Relaxed structures: P-3m1 MgBr2(0001) on Fm-3m Rb2Se(111)

9 cells of MgBr2(0001) on 4 of Rb2Se(111), with [2-1-10] along [10-1]; the film is strained by −1.5% and −1.5% in the plane and +1.1% along its normal. The learned potential PET-MAD placed the film on the substrate, for up to three pairs of terminations. DFT then relaxed up to 6 Å on each side of the interface, with the rest of the substrate held and the rest of the film rigid, and the same atoms of each slab alone.

The interface (54 Br, 27 Mg, 32 Rb and 16 Se atoms), relaxed in r2SCAN+rVV10:
129
Lattice="11.3034 0 0 -5.6517 9.789 0 0 0 50.4" pbc="T T F"
Rb -0.002 3.27 7.657
Rb 5.649 3.27 7.657
Rb -2.828 8.164 7.657
Rb 2.823 8.164 7.657
Se -0.002 0.01 8.829
Se 5.649 0.01 8.829
Se -2.828 4.905 8.829
Se 2.823 4.905 8.829
Rb 2.827 1.638 10.035
Rb 8.478 1.638 10.035
Rb 0.001 6.532 10.035
Rb 5.653 6.532 10.035
Rb 0 0 12.331
Rb 5.652 0 12.331
Rb -2.826 4.894 12.331
Rb 2.826 4.894 12.331
Se 2.826 1.632 13.485
Se 8.477 1.632 13.485
Se 0 6.526 13.485
Se 5.652 6.526 13.485
Rb 0 3.263 14.638
Rb 5.652 3.263 14.638
Rb -2.826 8.158 14.638
Rb 2.826 8.158 14.638
Rb 2.826 1.632 16.945
Rb 8.477 1.632 16.945
Rb 0 6.526 16.945
Rb 5.652 6.526 16.945
Se 0 3.263 18.099
Se 5.652 3.263 18.099
Se -2.826 8.158 18.099
Se 2.826 8.158 18.099
Rb 0 0 19.253
Rb 5.652 0 19.253
Rb -2.826 4.894 19.253
Rb 2.826 4.894 19.253
Rb -0.019 3.271 21.571
Rb 5.671 3.272 21.57
Rb -2.826 8.134 21.571
Rb 2.826 8.155 21.562
Se 2.826 4.907 22.741
Se 0.012 9.78 22.741
Se 5.638 9.779 22.744
Se -2.825 4.892 22.754
Rb 2.826 1.629 23.712
Rb 8.475 1.618 23.897
Rb 0.01 6.53 23.896
Rb 5.643 6.527 23.897
Br 2.803 8.153 27.045
Br 6.563 1.638 27.1
Br 10.345 1.637 27.101
Br 0.913 4.879 27.101
Br 4.692 4.879 27.101
Br 8.454 4.89 27.102
Br -0.978 8.154 27.099
Br 6.582 8.154 27.101
Br 2.802 1.627 27.16
Mg 8.454 2.725 28.629
Mg -0.974 5.973 28.629
Mg 2.802 5.985 28.596
Mg 6.578 5.973 28.63
Mg 0.925 9.237 28.595
Mg 4.68 9.237 28.597
Mg 0.906 2.722 28.659
Mg 4.699 2.722 28.658
Mg -2.849 9.226 28.658
Br 8.454 0.53 30.128
Br 0.926 7.07 30.128
Br 4.678 7.07 30.129
Br 0.905 0.532 30.152
Br 4.7 0.531 30.151
Br -0.969 3.805 30.167
Br 2.802 3.819 30.152
Br 6.574 3.805 30.167
Br -2.849 7.061 30.167
Br 2.8 1.626 33.439
Br 6.568 1.626 33.439
Br 10.336 1.626 33.439
Br 0.916 4.889 33.439
Br 4.684 4.889 33.439
Br 8.452 4.889 33.439
Br -0.968 8.152 33.439
Br 2.8 8.152 33.439
Br 6.568 8.152 33.439
Mg 0.916 2.713 34.953
Mg 4.684 2.713 34.953
Mg 8.452 2.713 34.953
Mg -0.968 5.977 34.953
Mg 2.8 5.977 34.953
Mg 6.568 5.977 34.953
Mg -2.852 9.239 34.953
Mg 0.916 9.239 34.953
Mg 4.684 9.239 34.953
Br 0.916 0.538 36.468
Br 4.684 0.538 36.468
Br 8.452 0.538 36.468
Br -0.968 3.801 36.468
Br 2.8 3.801 36.468
Br 6.568 3.801 36.468
Br -2.852 7.064 36.468
Br 0.916 7.064 36.468
Br 4.684 7.064 36.468
Br 2.798 1.623 39.779
Br 6.566 1.623 39.779
Br 10.333 1.623 39.779
Br 0.914 4.886 39.779
Br 4.682 4.886 39.779
Br 8.45 4.886 39.779
Br -0.97 8.149 39.779
Br 2.798 8.149 39.779
Br 6.566 8.149 39.779
Mg 0.911 2.71 41.297
Mg 4.679 2.71 41.297
Mg 8.447 2.71 41.297
Mg -0.972 5.973 41.297
Mg 2.795 5.973 41.297
Mg 6.563 5.973 41.297
Mg -2.856 9.236 41.297
Mg 0.911 9.236 41.297
Mg 4.679 9.236 41.297
Br 0.914 0.535 42.822
Br 4.682 0.535 42.822
Br 8.45 0.535 42.822
Br -0.97 3.798 42.822
Br 2.798 3.798 42.822
Br 6.566 3.798 42.822
Br -2.853 7.061 42.822
Br 0.914 7.061 42.822
Br 4.682 7.061 42.822

The strained slab of P-3m1 MgBr2(0001) alone (54 Br and 27 Mg atoms), relaxed in r2SCAN+rVV10:
81
Lattice="11.3034 0 0 -5.6517 9.789 0 0 0 28.8" pbc="T T F"
Br 2.796 1.619 6.537
Br 6.563 1.619 6.537
Br 10.331 1.619 6.537
Br 0.912 4.882 6.537
Br 4.679 4.882 6.537
Br 8.447 4.882 6.537
Br -0.972 8.145 6.537
Br 2.796 8.145 6.537
Br 6.563 8.145 6.537
Mg 0.911 2.708 8.061
Mg 4.679 2.708 8.061
Mg 8.446 2.708 8.061
Mg -0.973 5.971 8.061
Mg 2.795 5.971 8.061
Mg 6.562 5.971 8.061
Mg -2.857 9.234 8.061
Mg 0.911 9.234 8.061
Mg 4.679 9.234 8.061
Br 0.912 0.53 9.578
Br 4.68 0.53 9.578
Br 8.447 0.53 9.578
Br -0.972 3.793 9.578
Br 2.796 3.793 9.578
Br 6.563 3.793 9.578
Br -2.856 7.056 9.578
Br 0.912 7.056 9.578
Br 4.68 7.056 9.578
Br 2.799 1.623 12.88
Br 6.566 1.623 12.88
Br 10.334 1.623 12.88
Br 0.915 4.886 12.88
Br 4.682 4.886 12.88
Br 8.45 4.886 12.88
Br -0.969 8.149 12.88
Br 2.799 8.149 12.88
Br 6.566 8.149 12.88
Mg 0.915 2.71 14.395
Mg 4.683 2.71 14.395
Mg 8.45 2.71 14.395
Mg -0.969 5.973 14.395
Mg 2.799 5.973 14.395
Mg 6.566 5.973 14.395
Mg -2.853 9.236 14.395
Mg 0.915 9.236 14.395
Mg 4.682 9.236 14.395
Br 0.915 0.535 15.909
Br 4.682 0.535 15.909
Br 8.45 0.535 15.909
Br -0.969 3.798 15.909
Br 2.799 3.798 15.909
Br 6.566 3.798 15.909
Br -2.853 7.061 15.909
Br 0.915 7.061 15.909
Br 4.682 7.061 15.909
Br 2.796 1.619 19.221
Br 6.564 1.619 19.221
Br 10.332 1.619 19.221
Br 0.913 4.882 19.221
Br 4.68 4.882 19.221
Br 8.448 4.882 19.221
Br -0.971 8.145 19.221
Br 2.796 8.145 19.221
Br 6.564 8.145 19.221
Mg 0.91 2.707 20.738
Mg 4.678 2.707 20.738
Mg 8.446 2.707 20.738
Mg -0.974 5.97 20.738
Mg 2.794 5.97 20.738
Mg 6.562 5.97 20.738
Mg -2.858 9.233 20.738
Mg 0.91 9.233 20.738
Mg 4.678 9.233 20.738
Br 0.913 0.532 22.263
Br 4.681 0.532 22.263
Br 8.448 0.532 22.263
Br -0.971 3.795 22.263
Br 2.797 3.795 22.263
Br 6.564 3.795 22.263
Br -2.855 7.058 22.263
Br 0.913 7.058 22.263
Br 4.681 7.058 22.263
